Relaxed structures: I4mm BaSrTi2O6(110) [perovskite (100)] on P21/c Bi2O3(10-1)

2 cells of BaSrTi2O6(110) on 1 of Bi2O3(10-1), with [1-10] along [101]; the film is strained by +1.6% and −5.0% in the plane and +1.7% along its normal. The learned potential PET-MAD placed the film on the substrate, for up to three pairs of terminations. DFT then relaxed up to 6 Å on each side of the interface, with the rest of the substrate held and the rest of the film rigid, and the same atoms of each slab alone.

The interface (10 Ba, 28 Bi, 102 O, 10 Sr and 20 Ti atoms), relaxed in r2SCAN+rVV10:
170
Lattice="7.495 0 0 0 8.0576 0 0 0 51.84" pbc="T T F"
O 7.407 3.695 6.709
Bi 5.25 4.451 6.828
Bi 0.958 5.331 7.411
O 3.081 4.641 7.627
O 6.172 6.117 7.737
O 5.322 3.447 8.645
O 2.1 1.764 8.795
Bi 7.366 2.294 8.857
O 0.859 4.277 9.253
Bi 2.692 7.829 9.358
O 4.935 0.303 9.499
Bi 3.198 3.637 9.528
Bi 5.94 6.569 9.946
O 0.506 7.623 10.171
O 3.741 5.732 10.43
O 7.144 2.383 11.059
O 2.878 0.344 11.402
Bi 4.772 1.503 11.61
Bi 0.093 4.375 12.028
O 2.3 3.798 12.135
O 5.903 7.82 12.086
Bi 0.613 0.349 12.177
Bi 3.442 5.536 12.606
O 5.35 4.414 12.859
O 1.083 6.437 13.079
O 4.515 1.62 13.829
O 0.249 3.644 14.05
Bi 2.156 2.522 14.302
Bi 5.028 7.688 14.724
O 7.239 0.257 14.844
O 3.281 4.286 14.754
Bi 5.492 3.659 14.874
Bi 0.869 6.55 15.296
O 2.776 7.673 15.549
O 6.005 5.649 15.769
O 1.942 2.409 16.519
O 5.17 0.385 16.739
Bi 7.078 1.507 16.992
Bi 2.455 4.399 17.414
O 0.707 7.8 17.444
O 4.665 3.772 17.533
Bi 2.918 0.37 17.564
Bi 5.79 5.536 17.986
O 0.203 4.414 18.238
O 3.431 6.437 18.458
O 6.863 1.62 19.209
O 2.597 3.644 19.429
Bi 4.504 2.522 19.681
Bi 7.302 7.688 20.024
O 1.999 0.208 20.184
O 5.64 4.312 20.166
Bi 0.378 3.684 20.256
Bi 3.196 6.557 20.656
O 5.004 7.839 20.783
O 0.853 5.671 21.124
O 4.439 2.349 21.873
O 7.387 0.533 21.954
Bi 1.847 1.396 22.314
Bi 4.938 4.559 22.683
Bi 5.263 0.34 22.831
O 3 7.73 22.767
O 6.992 3.829 23.076
O 6.034 6.408 23.105
O 2.504 4.221 23.28
Bi 0.763 5.68 23.323
O 1.138 1.526 24.467
O 4.867 4.412 25.045
Bi 6.92 2.701 25.107
Bi 2.79 3.111 25.085
O 0.877 4.293 25.331
O 6.646 0.399 26.738
Ti 4.8 4.856 26.848
O 2.9 0.637 26.977
O 2.901 4.409 26.976
O 0.816 2.477 27.136
O 4.922 2.468 27.095
O 4.648 6.617 27.12
Ti 1.014 0.621 27.17
Ti 4.806 0.657 27.215
Ti 0.999 4.845 27.18
O 1.143 6.616 27.184
O 6.617 4.627 27.275
O 0.963 0.579 29.036
Ba 2.908 2.665 29.029
O 4.84 0.592 29.058
Sr 6.613 2.769 29.061
O 1.115 4.641 29.118
Sr 2.929 6.696 29.066
Ba 6.615 6.652 29.079
O 4.67 4.661 29.16
O 2.893 0.479 30.98
O 6.648 4.51 31.027
Ti 4.754 4.741 31.04
O 6.642 0.52 31.132
Ti 1.02 0.705 31.121
Ti 4.765 0.699 31.15
O 1.042 2.53 31.093
O 4.741 2.529 31.096
Ti 1.023 4.746 31.113
O 0.998 6.589 31.107
O 4.784 6.605 31.119
O 2.882 4.53 31.202
O 1.049 0.603 33.095
O 4.733 0.614 33.095
Sr 2.89 2.701 33.094
Ba 6.638 2.665 33.095
O 0.985 4.643 33.095
O 4.796 4.632 33.095
Ba 2.89 6.693 33.095
Sr 6.637 6.73 33.094
O 6.642 0.504 35.045
O 2.894 4.533 35.045
Ti 1.014 0.715 35.098
Ti 4.761 0.715 35.099
O 1.032 2.549 35.094
O 4.777 2.549 35.107
Ti 1.013 4.744 35.099
Ti 4.761 4.744 35.098
O 1.029 6.578 35.107
O 4.779 6.578 35.094
O 2.894 0.499 35.157
O 6.642 4.528 35.157
O 0.985 0.614 37.105
O 4.796 0.603 37.105
Ba 2.89 2.665 37.105
Sr 6.637 2.701 37.105
O 1.049 4.632 37.105
O 4.733 4.643 37.105
Sr 2.89 6.73 37.105
Ba 6.638 6.693 37.105
O 2.894 0.504 39.055
Ti 1.013 0.715 39.109
Ti 4.761 0.715 39.108
O 1.029 2.549 39.117
O 4.779 2.549 39.105
O 6.642 4.533 39.055
Ti 1.014 4.744 39.108
Ti 4.761 4.744 39.109
O 1.032 6.578 39.105
O 4.777 6.578 39.117
O 6.642 0.499 39.167
O 2.894 4.528 39.167
O 1.039 0.603 41.098
O 4.744 0.611 41.097
Sr 2.891 2.712 41.088
Ba 6.64 2.659 41.08
O 0.997 4.64 41.097
O 4.786 4.632 41.098
Ba 2.892 6.688 41.08
Sr 6.638 6.741 41.088
O 2.892 0.442 43.118
O 6.64 0.629 43.105
Ti 1.028 0.697 43.146
Ti 4.754 0.698 43.146
O 1.109 2.58 43.133
O 4.678 2.58 43.137
O 6.64 4.47 43.118
Ti 1.006 4.726 43.146
O 2.892 4.658 43.105
Ti 4.775 4.726 43.146
O 0.93 6.608 43.137
O 4.856 6.608 43.133
Sr 6.64 2.676 44.833
Sr 2.892 6.705 44.833
O 1.032 0.601 45.072
O 4.751 0.599 45.071
Ba 2.892 2.678 45.132
O 1.004 4.628 45.071
O 4.78 4.63 45.072
Ba 6.64 6.707 45.132

The strained slab of I4mm BaSrTi2O6(110) [perovskite (100)] alone (10 Ba, 60 O, 10 Sr and 20 Ti atoms), relaxed in r2SCAN+rVV10:
100
Lattice="7.495 0 0 0 8.0576 0 0 0 32" pbc="T T F"
O 6.634 0.429 6.888
O 2.886 4.458 6.889
O 2.887 0.584 7.013
O 6.634 4.612 7.014
Ti 0.986 0.744 7.191
Ti 4.784 0.744 7.191
O 0.906 2.523 7.184
O 4.866 2.523 7.186
Ti 1.037 4.772 7.191
Ti 4.734 4.773 7.191
O 1.119 6.552 7.186
O 4.654 6.552 7.184
Ba 2.886 2.662 9.008
Sr 6.633 2.748 8.994
Ba 6.633 6.691 9.007
Sr 2.886 6.776 8.993
O 0.965 0.609 9.077
O 4.806 0.607 9.077
O 1.059 4.636 9.077
O 4.713 4.638 9.078
O 2.886 0.474 11.002
O 6.634 4.503 11.002
O 6.634 0.534 11.134
Ti 1.012 0.728 11.097
Ti 4.758 0.729 11.096
O 1.049 2.555 11.102
O 4.725 2.556 11.097
O 2.886 4.562 11.135
Ti 1.011 4.758 11.097
Ti 4.76 4.757 11.097
O 0.977 6.585 11.097
O 4.797 6.584 11.102
O 1.044 0.614 13.075
O 4.728 0.625 13.076
Sr 2.885 2.713 13.075
Ba 6.633 2.676 13.075
O 4.791 4.643 13.075
O 0.98 4.654 13.076
Ba 2.885 6.705 13.075
Sr 6.632 6.742 13.075
O 6.637 0.515 15.025
O 2.889 4.544 15.025
O 2.889 0.51 15.137
Ti 1.008 0.727 15.079
Ti 4.756 0.727 15.08
O 1.027 2.561 15.075
O 4.772 2.561 15.087
O 6.637 4.539 15.137
Ti 1.008 4.756 15.08
Ti 4.756 4.756 15.079
O 1.024 6.589 15.087
O 4.774 6.589 15.075
O 0.98 0.625 17.086
O 4.791 0.614 17.086
Ba 2.885 2.676 17.086
Sr 6.632 2.713 17.085
O 1.044 4.643 17.086
O 4.728 4.654 17.086
Sr 2.885 6.742 17.085
Ba 6.633 6.705 17.086
O 2.889 0.515 19.036
O 6.637 4.544 19.036
O 6.637 0.51 19.148
Ti 1.008 0.727 19.09
Ti 4.756 0.727 19.089
O 1.024 2.561 19.098
O 4.774 2.561 19.085
O 2.889 4.539 19.148
Ti 1.008 4.756 19.089
Ti 4.756 4.756 19.09
O 1.027 6.589 19.085
O 4.772 6.589 19.098
O 1.034 0.614 21.079
O 4.739 0.622 21.078
Sr 2.886 2.724 21.068
Ba 6.635 2.671 21.061
O 4.781 4.643 21.079
O 0.992 4.651 21.078
Ba 2.887 6.7 21.061
Sr 6.633 6.752 21.068
O 2.887 0.453 23.099
O 6.635 0.641 23.085
Ti 1.023 0.709 23.127
Ti 4.749 0.709 23.127
O 1.104 2.591 23.114
O 4.673 2.591 23.117
O 6.635 4.482 23.099
Ti 1.001 4.738 23.127
O 2.887 4.67 23.085
Ti 4.77 4.737 23.127
O 0.925 6.62 23.117
O 4.851 6.62 23.114
Sr 6.635 2.687 24.813
Sr 2.887 6.716 24.813
O 1.027 0.612 25.052
O 4.746 0.61 25.052
Ba 2.887 2.69 25.113
O 0.999 4.639 25.052
O 4.775 4.641 25.052
Ba 6.635 6.718 25.113

The interface (10 Ba, 28 Bi, 102 O, 10 Sr and 20 Ti atoms), relaxed in r2SCAN+rVV10:
170
Lattice="7.495 0 0 0 8.0576 0 0 0 53.76" pbc="T T F"
O 7.407 3.695 7.378
Bi 5.25 4.451 7.497
Bi 0.958 5.331 8.081
O 3.081 4.641 8.296
O 6.172 6.117 8.406
O 5.322 3.447 9.314
O 2.1 1.764 9.464
Bi 7.366 2.294 9.526
O 0.859 4.277 9.922
Bi 2.692 7.829 10.027
O 4.935 0.303 10.168
Bi 3.198 3.637 10.197
Bi 5.94 6.569 10.615
O 0.506 7.623 10.841
O 3.741 5.732 11.1
O 7.144 2.383 11.728
O 2.878 0.344 12.072
Bi 4.772 1.503 12.279
Bi 0.093 4.375 12.697
Bi 0.613 0.349 12.846
O 2.3 3.798 12.804
O 5.903 7.82 12.755
Bi 3.442 5.536 13.276
O 5.35 4.414 13.528
O 1.083 6.437 13.748
O 4.515 1.62 14.499
O 0.249 3.644 14.719
Bi 2.156 2.522 14.971
O 3.281 4.286 15.424
Bi 5.028 7.688 15.393
O 7.239 0.257 15.513
Bi 5.492 3.659 15.543
Bi 0.869 6.55 15.965
O 2.776 7.673 16.218
O 6.005 5.649 16.438
O 1.942 2.409 17.188
O 5.17 0.385 17.409
Bi 7.078 1.507 17.661
Bi 2.455 4.399 18.083
O 0.707 7.8 18.113
Bi 2.918 0.37 18.233
O 4.665 3.772 18.203
Bi 5.79 5.536 18.655
O 0.203 4.414 18.907
O 3.431 6.437 19.128
O 6.863 1.62 19.878
O 2.597 3.644 20.098
Bi 4.504 2.522 20.351
O 5.641 4.265 20.836
Bi 7.348 7.717 20.773
O 2.071 0.275 20.918
Bi 0.388 3.676 20.936
Bi 3.175 6.554 21.35
O 5.087 7.682 21.582
O 0.78 5.695 21.779
O 4.277 2.31 22.531
O 7.458 0.426 22.79
Bi 2.027 1.46 23.07
Bi 4.899 4.426 23.292
O 3.037 7.724 23.49
Bi 5.286 0.228 23.611
O 7.032 3.837 23.589
O 2.463 4.348 23.895
Bi 0.604 5.717 24.003
O 5.846 6.314 24.21
O 1.937 1.842 25.424
O 4.916 3.546 25.388
Bi 6.924 2.701 25.681
Bi 2.742 3.704 25.879
O 0.404 4.486 26.128
O 6.743 2.629 27.922
Ba 5.138 4.907 28.046
Ba 1.344 0.753 28.069
O 3.258 2.759 28.213
O 3.174 6.863 28.255
O 6.902 6.956 28.296
Sr 5.033 0.804 28.422
Sr 1.219 4.985 28.447
O 1.261 3.027 30.001
Ti 3.154 2.782 30.112
O 6.823 4.905 30.139
Ti 3.185 6.789 30.131
O 3.071 0.892 30.191
O 7.009 0.904 30.215
O 5.058 2.839 30.177
O 3.26 4.9 30.169
Ti 6.899 6.833 30.169
O 5.037 7.051 30.221
Ti 6.921 2.757 30.269
O 1.295 6.872 30.25
Sr 1.325 0.709 32.201
Ba 5.014 0.801 32.219
O 3.117 2.855 32.187
O 6.962 2.862 32.154
Sr 5.013 4.818 32.185
Ba 1.307 4.854 32.204
O 3.195 6.878 32.228
O 6.883 6.881 32.222
O 5.041 2.962 34.14
O 1.293 6.991 34.14
O 3.176 0.917 34.202
O 6.926 0.917 34.19
Ti 3.16 2.751 34.194
Ti 6.908 2.751 34.193
O 3.179 4.946 34.19
O 6.923 4.946 34.202
Ti 3.16 6.78 34.193
Ti 6.907 6.779 34.194
O 1.293 2.967 34.252
O 5.041 6.996 34.252
Ba 1.29 0.802 36.2
Sr 5.036 0.765 36.2
O 3.195 2.863 36.2
O 6.879 2.852 36.201
Sr 1.289 4.794 36.2
Ba 5.037 4.83 36.2
O 3.132 6.881 36.201
O 6.943 6.892 36.2
O 3.179 0.917 38.2
O 6.923 0.917 38.212
Ti 3.16 2.751 38.204
Ti 6.907 2.751 38.205
O 1.293 2.962 38.151
O 3.176 4.946 38.212
O 6.926 4.946 38.2
Ti 3.16 6.779 38.205
Ti 6.908 6.78 38.204
O 5.041 6.991 38.151
O 5.041 2.967 38.262
O 1.293 6.996 38.262
Sr 1.289 0.765 40.21
Ba 5.037 0.802 40.211
O 3.132 2.852 40.211
O 6.943 2.863 40.211
Ba 1.29 4.83 40.211
Sr 5.036 4.794 40.21
O 3.195 6.892 40.211
O 6.879 6.881 40.211
O 5.038 2.974 42.149
O 1.291 7.003 42.149
O 3.148 0.928 42.194
O 6.93 0.929 42.189
Ti 3.162 2.751 42.185
Ti 6.909 2.752 42.185
O 3.183 4.958 42.189
O 6.895 4.957 42.194
Ti 3.162 6.781 42.185
Ti 6.91 6.779 42.185
O 1.291 2.991 42.282
O 5.039 7.02 42.282
O 3.21 2.874 44.204
O 6.865 2.87 44.204
O 3.118 6.899 44.204
O 6.958 6.902 44.204
Sr 5.038 0.732 44.288
Ba 1.29 0.813 44.268
Sr 1.29 4.761 44.288
Ba 5.038 4.842 44.268
O 3.269 0.953 46.108
O 6.807 0.952 46.11
Ti 3.188 2.735 46.092
Ti 6.886 2.734 46.092
O 3.06 4.981 46.11
O 7.016 4.982 46.108
Ti 3.139 6.763 46.092
Ti 6.936 6.763 46.092
O 1.291 2.893 46.284
O 5.038 6.922 46.284
O 5.038 3.049 46.397
O 1.291 7.077 46.397

The strained slab of I4mm BaSrTi2O6(110) [perovskite (100)] alone (10 Ba, 60 O, 10 Sr and 20 Ti atoms), relaxed in r2SCAN+rVV10:
100
Lattice="7.495 0 0 0 8.0576 0 0 0 32" pbc="T T F"
Ba 1.295 0.82 6.884
O 3.155 2.898 6.942
O 6.931 2.897 6.943
Ba 5.043 4.849 6.884
O 3.184 6.927 6.942
O 6.902 6.928 6.943
Sr 5.044 0.831 7.187
Sr 1.295 4.86 7.187
O 3.075 0.921 8.889
O 7.013 0.921 8.892
Ti 3.158 2.805 8.87
Ti 6.929 2.806 8.872
O 5.043 2.865 8.911
O 1.296 3.06 8.899
O 6.822 4.95 8.889
O 3.265 4.95 8.891
Ti 3.181 6.835 8.87
Ti 6.905 6.834 8.871
O 1.296 6.894 8.91
O 5.043 7.089 8.899
Sr 1.295 0.787 10.932
Ba 5.043 0.848 10.941
O 3.148 2.893 10.917
O 6.938 2.9 10.916
Sr 5.042 4.816 10.931
Ba 1.296 4.877 10.941
O 3.19 6.929 10.917
O 6.896 6.922 10.917
O 3.18 0.956 12.918
O 6.931 0.956 12.905
Ti 3.165 2.79 12.91
Ti 6.912 2.79 12.909
O 5.045 3.002 12.856
O 3.183 4.985 12.905
O 6.928 4.985 12.918
Ti 3.165 6.819 12.909
Ti 6.912 6.819 12.91
O 1.298 7.03 12.856
O 1.298 3.006 12.968
O 5.045 7.035 12.968
Ba 1.294 0.841 14.916
Sr 5.041 0.804 14.916
O 3.2 2.903 14.916
O 6.884 2.892 14.916
Sr 1.294 4.833 14.916
Ba 5.042 4.87 14.916
O 3.136 6.92 14.916
O 6.948 6.931 14.916
O 3.183 0.956 16.916
O 6.928 0.956 16.928
Ti 3.165 2.79 16.919
Ti 6.912 2.79 16.921
O 1.298 3.002 16.866
O 3.18 4.985 16.928
O 6.931 4.985 16.916
Ti 3.165 6.819 16.921
Ti 6.912 6.819 16.919
O 5.045 7.03 16.866
O 5.045 3.006 16.978
O 1.298 7.035 16.978
Sr 1.294 0.804 18.926
Ba 5.042 0.841 18.927
O 3.136 2.892 18.927
O 6.948 2.903 18.927
Sr 5.041 4.833 18.926
Ba 1.294 4.87 18.927
O 3.2 6.931 18.927
O 6.884 6.92 18.927
O 3.153 0.968 20.91
O 6.935 0.968 20.904
Ti 3.167 2.79 20.901
Ti 6.914 2.791 20.901
O 5.043 3.013 20.864
O 3.188 4.997 20.904
O 6.9 4.996 20.91
Ti 3.166 6.82 20.901
Ti 6.914 6.819 20.901
O 1.296 7.042 20.864
O 1.296 3.031 20.997
O 5.043 7.06 20.997
O 3.215 2.913 22.92
O 6.87 2.909 22.92
O 3.122 6.938 22.92
O 6.962 6.942 22.92
Sr 5.042 0.771 23.004
Ba 1.295 0.852 22.984
Sr 1.295 4.8 23.004
Ba 5.043 4.881 22.984
O 3.274 0.992 24.823
O 6.812 0.992 24.826
Ti 3.193 2.774 24.807
Ti 6.891 2.773 24.807
O 3.064 5.021 24.826
O 7.021 5.021 24.823
Ti 3.143 6.802 24.807
Ti 6.94 6.803 24.807
O 1.296 2.933 25
O 5.043 6.962 25
O 5.043 3.088 25.113
O 1.295 7.117 25.113
